Relaxed structures from a DFT study of an adatom of Al on free-standing monolayer 1T-PtSe2

They can include metastable forms and reference structures, such as a clean host or a free molecule. Learned potentials proposed many of the starting structures, and made any amorphous part.

A slab (AlPt25Se50, charge +2, net moment 1 μB), relaxed in r2SCAN+rVV10:
76
Lattice="18.4222 0 0 -9.2111 15.9541 0 0 0 19" pbc="T T F"
Se 7.358 4.249 7.435
Se 11.067 4.249 7.435
Se 9.212 7.461 7.435
Se 5.49 1.036 7.523
Se 9.212 1.043 7.469
Se 12.934 1.036 7.524
Se 3.641 4.238 7.524
Se 14.783 4.238 7.524
Se -1.823 7.445 7.527
Se 1.825 7.445 7.527
Se 5.509 7.458 7.469
Se 12.916 7.457 7.47
Se 0.001 10.637 7.535
Se -3.675 10.654 7.526
Se 3.678 10.654 7.526
Se 7.363 10.685 7.523
Se 11.061 10.685 7.523
Se -1.851 13.814 7.526
Se 1.854 13.814 7.526
Se 1.837 1.062 7.578
Se 16.587 1.062 7.577
Se 0.001 4.23 7.583
Se -5.548 13.841 7.582
Se 5.55 13.841 7.582
Se 9.212 13.835 7.577
Pt 7.373 0.004 8.821
Pt 11.052 0.004 8.822
Pt 5.539 3.199 8.8
Pt 9.212 3.194 8.764
Pt 12.885 3.199 8.8
Pt -3.686 6.384 8.823
Pt 3.689 6.384 8.822
Pt 7.371 6.382 8.764
Pt 11.053 6.382 8.764
Pt -5.526 9.57 8.822
Pt 5.528 9.57 8.822
Pt 9.212 9.561 8.8
Pt 0.001 0.001 8.889
Pt 3.706 0.029 8.908
Pt 14.718 0.029 8.908
Pt 1.878 3.196 8.909
Pt 16.547 3.196 8.909
Pt 0.001 6.383 8.875
Pt -1.841 9.574 8.852
Pt 1.843 9.574 8.852
Pt 7.384 12.733 8.908
Pt 11.041 12.733 8.908
Pt -3.683 12.765 8.873
Pt 0.001 12.765 8.852
Pt 3.686 12.765 8.873
Se 7.387 2.153 10.116
Se 11.038 2.153 10.116
Se 5.557 5.322 10.116
Se 9.212 5.319 10.08
Se 12.867 5.322 10.117
Se -3.703 8.499 10.149
Se 3.705 8.499 10.148
Se 7.383 8.484 10.116
Se 11.042 8.484 10.116
Se 0.001 14.914 10.148
Se 3.747 2.164 10.211
Se 14.678 2.163 10.211
Se -1.866 5.338 10.198
Se 1.869 5.338 10.198
Se 0.001 8.513 10.182
Se 9.212 11.631 10.21
Se -5.522 11.67 10.197
Se -1.839 11.7 10.182
Se 1.842 11.7 10.182
Se 5.524 11.67 10.197
Se -3.655 14.904 10.197
Se 3.657 14.904 10.197
Se 0.001 2.171 10.31
Se -7.331 14.87 10.309
Se 7.334 14.871 10.309
Al 0.001 0.002 11.565

A slab (AlPt25Se50, charge +2, net moment 1 μB), relaxed in r2SCAN+rVV10:
76
Lattice="18.4222 0 0 -9.2111 15.9541 0 0 0 19" pbc="T T F"
Se 3.65 4.236 7.939
Se 7.369 4.245 7.887
Se 11.089 4.236 7.939
Se 5.517 7.453 7.887
Se 9.221 7.453 7.887
Se 7.369 10.678 7.939
Se 5.504 1.042 7.956
Se 9.234 1.042 7.957
Se -1.842 7.447 8.015
Se 1.811 7.439 7.956
Se 12.927 7.439 7.957
Se -3.674 10.644 7.988
Se -0.01 10.644 7.988
Se 3.676 10.669 7.956
Se 11.062 10.669 7.956
Se -5.526 13.829 8.015
Se -1.842 13.817 7.988
Se 1.843 13.829 8.016
Se 1.769 1.017 8.129
Se 12.969 1.017 8.129
Se -0.078 4.217 8.129
Se 14.816 4.217 8.129
Se 5.522 13.916 8.129
Se 9.216 13.916 8.129
Se 16.58 1.066 8.317
Pt 5.528 3.197 9.241
Pt 9.21 3.197 9.241
Pt 3.689 6.382 9.241
Pt 7.369 6.384 9.206
Pt 11.049 6.382 9.241
Pt 5.53 9.571 9.241
Pt 9.208 9.571 9.241
Pt 7.369 0.004 9.284
Pt 1.861 3.204 9.342
Pt 12.877 3.204 9.343
Pt -3.688 6.402 9.35
Pt 0.004 6.402 9.35
Pt -5.528 9.573 9.285
Pt -1.842 9.581 9.325
Pt 1.844 9.573 9.284
Pt 7.369 12.744 9.343
Pt -7.354 12.753 9.35
Pt -3.678 12.762 9.325
Pt -0.006 12.762 9.325
Pt 3.67 12.753 9.35
Pt -5.509 15.95 9.35
Pt 1.825 15.95 9.35
Pt -1.842 3.279 9.597
Pt -9.136 15.913 9.597
Pt 5.452 15.913 9.597
Se 5.545 5.331 10.55
Se 3.73 2.159 10.635
Se 7.369 2.159 10.568
Se 11.008 2.159 10.636
Se 1.891 5.344 10.635
Se 9.193 5.331 10.55
Se 12.848 5.344 10.636
Se -3.705 8.53 10.639
Se 0.022 8.53 10.639
Se 3.711 8.496 10.568
Se 7.369 8.49 10.55
Se 11.028 8.496 10.568
Se 5.53 11.648 10.636
Se 9.208 11.648 10.635
Se -5.52 11.674 10.639
Se 1.836 11.674 10.639
Se -3.657 14.901 10.639
Se -0.027 14.901 10.639
Se -1.842 11.702 10.652
Se -1.842 5.445 10.768
Se -7.26 14.83 10.767
Se 3.576 14.83 10.768
Al 16.58 1.066 10.986
Se 0.173 2.229 11.113
Se 14.565 2.229 11.113
Se 7.369 14.693 11.113

A slab (AlPt25Se50, net moment 1 μB), relaxed in r2SCAN+rVV10:
76
Lattice="18.4222 0 0 -9.2111 15.9541 0 0 0 19" pbc="T T F"
Se 12.666 1.166 7.683
Se 5.485 1.068 7.844
Se 9.147 1.06 7.79
Se 3.725 4.312 7.827
Se 7.325 4.288 7.789
Se 11.034 4.286 7.777
Se 12.923 7.44 7.848
Se 9.19 7.465 7.807
Se 14.801 4.22 7.929
Se -1.819 7.426 7.911
Se 1.827 7.439 7.917
Se 5.51 7.506 7.881
Se -3.657 10.623 7.893
Se 0.021 10.625 7.901
Se 11.075 10.656 7.927
Se -1.839 13.812 7.87
Se 1.881 13.809 7.905
Se -0.042 4.174 8.043
Se 3.713 10.679 7.966
Se 7.362 10.739 7.992
Se -5.528 13.802 7.95
Se 1.74 1.028 8.066
Se 16.617 0.984 8.167
Se 9.255 13.826 8.151
Se 5.644 13.901 8.202
Pt 9.177 3.209 9.09
Pt 12.818 3.223 9.136
Pt 11.038 6.387 9.128
Pt 7.347 0.006 9.161
Pt 10.989 0.02 9.153
Pt 5.512 3.207 9.156
Pt -3.68 6.373 9.215
Pt 3.688 6.388 9.207
Pt 7.357 6.396 9.151
Pt -5.499 9.549 9.209
Pt -1.821 9.56 9.225
Pt 1.854 9.575 9.242
Pt 9.23 9.554 9.211
Pt -3.652 12.745 9.229
Pt 0.012 12.762 9.208
Pt 14.553 0.114 9.277
Pt 1.866 3.186 9.265
Pt 0.005 6.368 9.265
Pt 5.535 9.595 9.278
Pt 3.699 12.787 9.318
Pt -5.503 15.942 9.256
Pt 16.549 3.195 9.408
Pt -7.301 12.718 9.351
Pt 7.442 12.722 9.502
Pt -9.109 15.862 9.566
Se 10.982 2.159 10.432
Se 9.2 5.317 10.439
Se 3.721 2.141 10.546
Se 7.365 2.148 10.451
Se 5.544 5.321 10.498
Se 12.85 5.336 10.496
Se -3.673 8.49 10.536
Se 7.395 8.482 10.535
Se 11.067 8.467 10.503
Se -1.813 11.691 10.543
Se -3.645 14.883 10.542
Se -0.033 14.904 10.509
Se 1.876 5.306 10.562
Se -1.859 5.365 10.611
Se 0.015 8.508 10.56
Se 3.691 8.496 10.565
Se -5.437 11.634 10.591
Se 1.828 11.704 10.565
Se 3.566 14.97 10.565
Se 14.565 2.294 10.738
Se 9.329 11.55 10.685
Se 5.504 11.675 10.695
Se -7.176 14.829 10.722
Al 16.276 0.479 10.85
Se -0.281 2.013 11.047
Se 8.045 14.38 11.317

A slab (AlPt25Se50, net moment 1 μB), relaxed in r2SCAN+rVV10:
76
Lattice="18.4222 0 0 -9.2111 15.9541 0 0 0 19" pbc="T T F"
Se 5.495 1.047 7.54
Se 9.203 1.065 7.475
Se 12.878 1.063 7.481
Se 16.45 1.14 7.46
Se 0.005 4.227 7.547
Se 3.672 4.242 7.519
Se 7.358 4.257 7.477
Se 11.031 4.269 7.456
Se 14.731 4.271 7.481
Se -1.836 7.446 7.508
Se 1.837 7.441 7.509
Se 5.52 7.45 7.487
Se 9.205 7.455 7.477
Se 12.891 7.453 7.475
Se 0.002 10.636 7.515
Se 3.687 10.644 7.508
Se -3.681 10.652 7.537
Se 7.375 10.654 7.519
Se 11.053 10.673 7.54
Se -1.853 13.818 7.537
Se 1.845 13.823 7.508
Se 5.554 13.837 7.546
Se 1.854 1.017 7.633
Se -5.535 13.833 7.629
Se 9.258 13.841 7.633
Pt 7.375 0 8.838
Pt 11.042 0.005 8.815
Pt 14.702 0.034 8.843
Pt 5.527 3.192 8.836
Pt 9.203 3.196 8.796
Pt 12.876 3.203 8.788
Pt 16.534 3.206 8.844
Pt 0 6.378 8.842
Pt 3.685 6.381 8.826
Pt 7.365 6.385 8.804
Pt 11.045 6.388 8.797
Pt 14.729 6.39 8.815
Pt -5.523 9.569 8.839
Pt -1.836 9.57 8.842
Pt 1.846 9.571 8.832
Pt 5.528 9.574 8.826
Pt 9.211 9.573 8.836
Pt 0.006 12.761 8.842
Pt 3.689 12.767 8.842
Pt 18.388 0.021 8.877
Pt 1.866 3.188 8.885
Pt 7.384 12.746 8.884
Pt -3.671 12.757 8.898
Pt 3.715 0.001 8.957
Pt -7.354 12.738 8.957
Se 7.382 2.137 10.145
Se 11.042 2.142 10.12
Se 5.537 5.325 10.143
Se 9.208 5.321 10.122
Se 12.878 5.322 10.12
Se 3.692 8.506 10.148
Se 7.369 8.498 10.143
Se 11.052 8.495 10.145
Se -0.023 2.18 10.236
Se 3.719 2.161 10.223
Se 14.68 2.161 10.155
Se -1.861 5.337 10.166
Se 1.852 5.337 10.174
Se -3.685 8.5 10.156
Se 0.007 8.505 10.159
Se -5.494 11.649 10.227
Se -1.815 11.685 10.185
Se 1.85 11.697 10.158
Se 5.516 11.684 10.173
Se 9.2 11.654 10.223
Se -3.624 14.889 10.227
Se 0.008 14.897 10.156
Se 3.66 14.899 10.166
Se 7.312 14.886 10.236
Se -7.047 14.706 10.524
Al -9.056 15.866 11.544

A slab (AlPt25Se50, net moment 1 μB), relaxed in r2SCAN+rVV10:
76
Lattice="18.4222 0 0 -9.2111 15.9541 0 0 0 19" pbc="T T F"
Pt 0.003 0.193 7.949
Se 2.198 1.145 8.011
Se 16.233 1.153 8.008
Se 9.222 13.692 8.096
Se 0.006 4.203 8.227
Se 3.696 4.236 8.234
Se 7.385 4.249 8.24
Se 11.051 4.25 8.241
Se 14.74 4.238 8.236
Se -1.835 7.431 8.234
Se 1.849 7.43 8.233
Se 5.536 7.448 8.229
Se 12.901 7.449 8.231
Se 9.219 7.458 8.229
Se 7.373 10.674 8.241
Se 11.066 10.673 8.243
Se 5.571 1.033 8.281
Se 9.218 1.046 8.285
Se 12.864 1.034 8.281
Se -3.67 10.639 8.26
Se 0.007 10.629 8.265
Se 3.685 10.64 8.258
Se -5.497 13.832 8.275
Se -1.826 13.818 8.3
Se 1.84 13.819 8.299
Se 5.513 13.834 8.274
Pt 1.869 3.158 9.546
Pt 16.566 3.16 9.548
Pt 0.007 6.352 9.549
Pt 5.548 3.185 9.568
Pt 9.218 3.19 9.583
Pt 12.888 3.186 9.569
Pt 3.695 6.369 9.553
Pt 7.38 6.387 9.555
Pt 11.057 6.387 9.556
Pt 14.741 6.37 9.555
Pt -5.523 9.577 9.565
Pt -1.834 9.552 9.576
Pt 1.849 9.552 9.574
Pt 5.538 9.577 9.563
Pt 9.218 9.59 9.552
Pt 0.008 12.741 9.617
Pt -7.366 12.789 9.571
Pt -3.671 12.751 9.609
Pt 3.686 12.752 9.607
Pt 7.382 12.79 9.57
Pt -5.472 15.948 9.602
Pt -1.82 15.94 9.628
Pt 1.834 15.94 9.628
Pt 5.486 15.95 9.602
Al 0.006 0.01 10.29
Se 3.709 2.132 10.9
Se 7.381 2.136 10.919
Se 11.055 2.136 10.919
Se 14.726 2.133 10.901
Se -1.838 5.298 10.873
Se 1.853 5.296 10.871
Se 5.541 5.319 10.878
Se 9.218 5.329 10.887
Se 12.895 5.319 10.88
Se -3.684 8.492 10.889
Se 0.008 8.469 10.887
Se 3.699 8.492 10.886
Se 7.384 8.515 10.875
Se 11.052 8.515 10.876
Se -5.528 11.69 10.911
Se -1.836 11.664 10.927
Se 1.853 11.664 10.925
Se 5.544 11.691 10.907
Se 9.218 11.716 10.883
Se 0.006 2.293 11.034
Se -3.656 14.864 10.963
Se 0.007 14.861 10.964
Se 3.671 14.864 10.962
Se -7.217 14.829 11.051
Se 7.23 14.829 11.051

A slab (AlPt25Se50, net moment 1 μB), relaxed in r2SCAN+rVV10:
76
Lattice="18.4222 0 0 -9.2111 15.9541 0 0 0 19" pbc="T T F"
Se 11.044 4.26 7.338
Se 9.207 7.447 7.348
Se 5.51 1.067 7.39
Se 9.209 1.06 7.36
Se 12.883 1.066 7.365
Se 0.013 4.227 7.446
Se 3.658 4.239 7.409
Se 7.364 4.256 7.351
Se 14.718 4.268 7.355
Se -1.829 7.439 7.388
Se 1.837 7.443 7.401
Se 12.897 7.448 7.354
Se 5.518 7.451 7.374
Se -3.682 10.644 7.387
Se 0.005 10.636 7.393
Se 3.686 10.646 7.401
Se 11.043 10.633 7.373
Se 7.365 10.66 7.402
Se -5.538 13.839 7.439
Se -1.845 13.824 7.391
Se 1.856 13.821 7.392
Se 5.56 13.837 7.448
Se 16.613 1.047 7.453
Se 1.836 1.059 7.476
Se 9.214 13.848 7.47
Pt 7.367 0.002 8.703
Pt 11.051 0.004 8.698
Pt 14.726 0.024 8.744
Pt 5.532 3.197 8.707
Pt 9.209 3.194 8.675
Pt 12.882 3.199 8.681
Pt 16.554 3.198 8.735
Pt 0.001 6.379 8.734
Pt 3.685 6.383 8.716
Pt 7.367 6.383 8.684
Pt 11.049 6.383 8.672
Pt 14.734 6.382 8.692
Pt -1.842 9.571 8.709
Pt 1.843 9.574 8.721
Pt 5.526 9.571 8.714
Pt 9.209 9.564 8.7
Pt 12.892 9.575 8.696
Pt -3.679 12.761 8.729
Pt 0.004 12.765 8.713
Pt 3.691 12.767 8.736
Pt 3.707 0.012 8.766
Pt 18.401 0.005 8.819
Pt 1.865 3.19 8.787
Pt 7.387 12.748 8.78
Pt 11.057 12.736 8.751
Se 7.379 2.135 10.018
Se 11.044 2.139 10.008
Se 14.694 2.161 10.044
Se -1.866 5.333 10.043
Se 5.538 5.321 10.027
Se 9.211 5.319 9.998
Se 12.882 5.324 10.003
Se -3.692 8.503 10.02
Se -0.004 8.513 10.043
Se 3.69 8.508 10.038
Se 7.374 8.499 10.024
Se 11.053 8.497 10.011
Se -1.835 11.695 10.038
Se 1.841 11.703 10.045
Se 0.003 14.9 10.025
Se 3.663 14.906 10.048
Se 3.731 2.139 10.089
Se 1.853 5.338 10.072
Se -5.512 11.676 10.052
Se 5.522 11.681 10.067
Se 9.231 11.653 10.075
Se -3.657 14.888 10.061
Se 0.011 2.175 10.187
Se -7.336 14.881 10.175
Se 7.321 14.861 10.186
Al -9.124 15.944 11.662

A slab (AlPt25Se50, charge +1), relaxed in r2SCAN+rVV10:
76
Lattice="18.4222 0 0 -9.2111 15.9541 0 0 0 19" pbc="T T F"
Se 5.509 1.05 7.34
Se 9.212 1.055 7.308
Se 12.915 1.05 7.338
Se 3.662 4.246 7.342
Se 14.761 4.246 7.34
Se 7.367 4.254 7.292
Se 11.057 4.254 7.291
Se -1.831 7.446 7.342
Se 1.833 7.446 7.343
Se 9.212 7.45 7.292
Se 5.519 7.452 7.31
Se 12.905 7.451 7.308
Se -3.679 10.646 7.342
Se 0.001 10.637 7.346
Se 3.681 10.647 7.343
Se 7.367 10.661 7.34
Se 11.057 10.661 7.34
Se -1.847 13.82 7.342
Se 1.849 13.819 7.342
Se 1.827 1.055 7.401
Se 16.599 1.055 7.401
Se 0.002 4.24 7.382
Se -5.538 13.835 7.38
Se 5.54 13.834 7.381
Se 9.212 13.847 7.402
Pt 11.052 0.003 8.65
Pt 5.535 3.196 8.64
Pt 9.212 3.193 8.619
Pt 12.89 3.196 8.639
Pt -3.686 6.385 8.65
Pt 7.371 6.382 8.62
Pt 11.053 6.382 8.619
Pt 9.212 9.566 8.64
Pt 0.002 0.001 8.745
Pt 3.702 0.015 8.705
Pt 7.373 0.002 8.65
Pt 14.723 0.016 8.705
Pt 1.863 3.198 8.708
Pt 16.561 3.198 8.706
Pt 0.001 6.385 8.683
Pt 3.688 6.385 8.651
Pt -5.525 9.57 8.65
Pt -1.841 9.574 8.667
Pt 1.843 9.574 8.668
Pt 5.528 9.571 8.651
Pt 7.375 12.743 8.707
Pt 11.05 12.743 8.707
Pt -3.682 12.764 8.682
Pt 0.001 12.764 8.667
Pt 3.684 12.763 8.683
Se 9.212 5.319 9.941
Se 7.38 2.141 9.959
Se 11.045 2.141 9.958
Se 3.726 2.15 10.016
Se 14.699 2.151 10.016
Se -1.858 5.335 10.004
Se 1.86 5.336 10.006
Se 5.543 5.321 9.959
Se 12.881 5.321 9.958
Se -3.693 8.504 9.976
Se 0.001 8.513 9.996
Se 3.696 8.504 9.976
Se 7.376 8.496 9.959
Se 11.048 8.495 9.958
Se -5.519 11.678 10.005
Se -1.838 11.699 9.995
Se 1.84 11.699 9.996
Se 5.522 11.678 10.007
Se 9.213 11.655 10.017
Se -3.661 14.898 10.005
Se 0.002 14.903 9.976
Se 3.664 14.899 10.004
Se 0 2.172 10.083
Se -7.326 14.868 10.083
Se 7.33 14.87 10.083
Al 0.002 -0.001 11.709

A slab (AlPt25Se50, charge +1), relaxed in r2SCAN+rVV10:
76
Lattice="18.4222 0 0 -9.2111 15.9541 0 0 0 19" pbc="T T F"
Se 5.503 1.044 7.547
Se 9.232 1.044 7.547
Se 7.368 4.249 7.478
Se 3.69 4.26 7.503
Se 11.045 4.26 7.503
Se 1.811 7.439 7.547
Se 9.216 7.45 7.478
Se 12.924 7.438 7.546
Se 5.52 7.45 7.478
Se 7.367 10.629 7.502
Se 3.675 10.668 7.546
Se 11.059 10.668 7.546
Se -1.844 7.438 7.598
Se -3.677 10.643 7.57
Se -0.01 10.643 7.57
Se -5.536 13.833 7.597
Se -1.844 13.818 7.57
Se 1.848 13.833 7.598
Se 1.769 1.028 7.68
Se 12.965 1.028 7.68
Se -0.069 4.213 7.68
Se 14.805 4.213 7.68
Se 5.528 13.908 7.679
Se 9.206 13.909 7.68
Se 16.578 1.065 7.797
Pt 5.531 3.197 8.832
Pt 9.205 3.196 8.832
Pt 3.689 6.386 8.832
Pt 7.367 6.383 8.8
Pt 11.046 6.386 8.831
Pt 5.526 9.568 8.832
Pt 9.209 9.568 8.831
Pt 3.686 0 8.927
Pt 7.367 0.002 8.871
Pt 11.048 0 8.927
Pt 1.877 3.213 8.898
Pt 12.859 3.213 8.898
Pt -3.686 6.387 8.927
Pt -0.001 6.387 8.927
Pt -5.529 9.574 8.871
Pt -1.844 9.576 8.903
Pt 1.841 9.574 8.871
Pt 7.367 12.724 8.897
Pt -7.368 12.763 8.927
Pt -3.684 12.764 8.902
Pt -0.004 12.764 8.903
Pt 3.68 12.763 8.927
Pt -1.843 3.204 9.111
Pt 5.515 15.949 9.11
Pt -9.203 15.95 9.111
Se 5.541 5.329 10.14
Se 9.194 5.329 10.14
Se 7.368 8.492 10.14
Se 7.367 2.149 10.163
Se 3.722 2.16 10.207
Se 11.013 2.16 10.207
Se 1.887 5.338 10.207
Se 12.848 5.338 10.207
Se -3.702 8.522 10.218
Se 0.014 8.522 10.219
Se 3.7 8.5 10.163
Se 11.034 8.501 10.163
Se -5.527 11.682 10.218
Se -1.844 11.701 10.226
Se 1.839 11.682 10.219
Se 5.533 11.652 10.206
Se 9.202 11.652 10.207
Se -3.669 14.9 10.218
Se -0.019 14.9 10.219
Se -1.844 5.39 10.322
Se -7.31 14.857 10.323
Se 3.622 14.857 10.322
Se 0.102 2.189 10.472
Se 14.634 2.187 10.472
Se 7.367 14.772 10.472
Al 16.58 1.064 11.522

A slab (AlPt25Se50, charge +2, net moment 1 μB), relaxed in HSE06:
76
Lattice="18.4601 0 0 -9.23 15.9869 0 0 0 19" pbc="T T F"
Se 5.511 1.039 7.936
Se 9.257 1.039 7.936
Se 3.652 4.24 7.917
Se 7.384 4.25 7.856
Se 11.117 4.24 7.917
Se 1.809 7.451 7.936
Se 5.526 7.468 7.856
Se 9.242 7.468 7.856
Se 12.96 7.451 7.936
Se 3.682 10.695 7.936
Se 7.385 10.705 7.917
Se 11.087 10.695 7.936
Se -1.846 7.457 8.002
Se -3.68 10.665 7.97
Se -0.011 10.665 7.97
Se -1.846 13.842 7.97
Se -5.541 13.857 8.002
Se 1.85 13.857 8.002
Se 1.758 1.009 8.124
Se 13.011 1.009 8.124
Se -0.093 4.215 8.124
Se 14.862 4.215 8.124
Se 5.534 13.961 8.124
Se 9.235 13.961 8.124
Se 16.615 1.066 8.326
Pt 7.385 0.002 9.241
Pt 5.54 3.202 9.192
Pt 9.228 3.202 9.192
Pt 3.697 6.394 9.192
Pt 7.384 6.395 9.15
Pt 11.072 6.395 9.192
Pt -5.539 9.592 9.241
Pt 1.848 9.592 9.241
Pt 5.541 9.589 9.192
Pt 9.228 9.589 9.192
Pt 1.867 3.209 9.308
Pt 12.902 3.209 9.307
Pt -3.693 6.411 9.314
Pt 0.002 6.411 9.314
Pt -1.846 9.599 9.285
Pt -7.37 12.78 9.314
Pt -3.686 12.786 9.285
Pt -0.005 12.786 9.285
Pt 3.679 12.78 9.314
Pt 7.384 12.767 9.308
Pt -5.523 15.98 9.314
Pt 1.832 15.98 9.314
Pt -1.846 3.261 9.586
Pt -9.174 15.955 9.586
Pt 5.483 15.955 9.586
Se 7.385 2.165 10.497
Se 5.56 5.341 10.476
Se 9.209 5.341 10.476
Se 3.721 8.51 10.497
Se 7.384 8.502 10.476
Se 11.048 8.51 10.497
Se 3.74 2.165 10.571
Se 11.029 2.165 10.571
Se 1.899 5.354 10.571
Se 12.87 5.354 10.571
Se -3.714 8.545 10.576
Se 0.023 8.546 10.576
Se -5.532 11.695 10.576
Se -1.845 11.724 10.589
Se 1.841 11.695 10.576
Se 5.543 11.666 10.571
Se 9.226 11.666 10.571
Se -3.664 14.932 10.576
Se -0.027 14.932 10.576
Se -1.846 5.451 10.715
Se -7.278 14.86 10.715
Se 3.587 14.861 10.715
Al 16.615 1.066 11.144
Se 0.166 2.226 11.052
Se 14.604 2.227 11.053
Se 7.384 14.73 11.053

A slab (AlPt25Se50, charge +2, net moment 1 μB), relaxed in HSE06:
76
Lattice="18.4601 0 0 -9.23 15.9869 0 0 0 19" pbc="T T F"
Se 7.373 4.257 7.427
Se 11.087 4.257 7.427
Se 9.23 7.474 7.427
Se 5.501 1.035 7.518
Se 9.23 1.042 7.465
Se 12.96 1.035 7.518
Se 3.647 4.247 7.518
Se 14.814 4.246 7.518
Se -1.827 7.46 7.525
Se 1.828 7.46 7.525
Se 5.518 7.472 7.464
Se 12.943 7.473 7.465
Se -3.684 10.675 7.525
Se 0 10.658 7.534
Se 3.684 10.675 7.524
Se 7.376 10.706 7.518
Se 11.084 10.706 7.518
Se -1.856 13.84 7.525
Se 1.857 13.84 7.525
Se 1.847 1.066 7.555
Se 16.615 1.066 7.555
Se 0 4.239 7.577
Se -5.559 13.868 7.578
Se 5.56 13.868 7.577
Se 9.231 13.856 7.556
Pt 9.23 3.199 8.735
Pt 7.386 6.394 8.735
Pt 11.075 6.394 8.735
Pt 0.001 0.001 8.842
Pt 7.387 0.002 8.797
Pt 11.073 0.002 8.797
Pt 5.552 3.205 8.771
Pt 12.909 3.205 8.771
Pt -3.695 6.397 8.797
Pt 0 6.394 8.85
Pt 3.695 6.397 8.797
Pt -5.538 9.589 8.797
Pt -1.845 9.593 8.829
Pt 1.846 9.593 8.828
Pt 5.538 9.589 8.796
Pt 9.23 9.577 8.77
Pt 0 12.789 8.829
Pt 3.693 12.79 8.849
Pt 3.712 0.029 8.881
Pt 14.749 0.029 8.879
Pt 1.881 3.2 8.879
Pt 16.58 3.2 8.88
Pt -3.693 12.79 8.85
Pt 7.399 12.759 8.879
Pt 11.061 12.759 8.88
Se 9.23 5.329 10.029
Se 7.401 2.158 10.066
Se 11.059 2.158 10.066
Se -1.871 5.344 10.15
Se 1.872 5.344 10.149
Se 5.569 5.331 10.066
Se 12.891 5.331 10.067
Se -3.712 8.515 10.102
Se 0 8.528 10.137
Se 3.712 8.515 10.101
Se 7.398 8.499 10.066
Se 11.062 8.499 10.066
Se -5.538 11.694 10.149
Se -1.844 11.723 10.137
Se 1.845 11.723 10.137
Se 5.538 11.694 10.149
Se 0 14.944 10.102
Se 3.667 14.936 10.149
Se 0.001 2.147 10.237
Se 3.754 2.168 10.155
Se 14.707 2.167 10.155
Se 9.23 11.653 10.155
Se -7.37 14.914 10.238
Se -3.666 14.936 10.15
Se 7.372 14.914 10.235
Al 0 0.001 11.573

A slab (AlPt25Se50, charge +1), relaxed in HSE06:
76
Lattice="18.4601 0 0 -9.23 15.9869 0 0 0 19" pbc="T T F"
Se 7.38 4.261 7.248
Se 11.081 4.261 7.249
Se 9.231 7.466 7.248
Se 1.834 1.059 7.337
Se 5.518 1.05 7.296
Se 9.231 1.055 7.266
Se 12.943 1.05 7.296
Se 16.627 1.059 7.337
Se 0 4.252 7.329
Se 3.669 4.254 7.296
Se 14.792 4.253 7.296
Se -1.836 7.461 7.299
Se 1.837 7.461 7.299
Se 5.529 7.466 7.266
Se 12.932 7.466 7.266
Se -3.687 10.666 7.299
Se 0 10.658 7.304
Se 3.688 10.666 7.299
Se 7.381 10.683 7.295
Se 11.08 10.683 7.296
Se -1.85 13.847 7.299
Se 1.851 13.847 7.299
Se -5.547 13.861 7.328
Se 5.548 13.861 7.328
Se 9.231 13.87 7.337
Pt 3.705 0.012 8.633
Pt 7.387 0.001 8.585
Pt 11.074 0.001 8.585
Pt 14.756 0.012 8.633
Pt 1.863 3.202 8.633
Pt 5.545 3.201 8.573
Pt 9.231 3.199 8.553
Pt 12.916 3.201 8.573
Pt 16.598 3.202 8.633
Pt -3.694 6.396 8.585
Pt 0 6.396 8.614
Pt 3.695 6.396 8.585
Pt 7.386 6.394 8.553
Pt 11.075 6.394 8.553
Pt -5.537 9.589 8.585
Pt -1.845 9.592 8.603
Pt 1.846 9.592 8.603
Pt 5.538 9.589 8.585
Pt 9.231 9.585 8.573
Pt -3.69 12.789 8.614
Pt 0 12.789 8.603
Pt 3.691 12.789 8.614
Pt 7.389 12.773 8.632
Pt 11.072 12.773 8.633
Pt 0 0 8.655
Se 7.394 2.145 9.87
Se 11.067 2.145 9.87
Se 3.727 2.151 9.921
Se 14.734 2.151 9.921
Se -1.86 5.341 9.914
Se 1.861 5.341 9.914
Se 5.554 5.33 9.87
Se 9.231 5.329 9.852
Se 12.907 5.331 9.871
Se -3.702 8.52 9.889
Se 0.001 8.528 9.908
Se 3.703 8.52 9.889
Se 7.391 8.512 9.87
Se 11.07 8.512 9.871
Se -5.534 11.705 9.914
Se -1.844 11.723 9.908
Se 1.845 11.723 9.908
Se 5.535 11.705 9.914
Se 9.23 11.684 9.921
Se -3.674 14.928 9.914
Se 0 14.934 9.888
Se 3.675 14.928 9.914
Se 0.001 2.16 9.971
Se -7.358 14.907 9.971
Se 7.359 14.906 9.971
Al 0 0 11.752
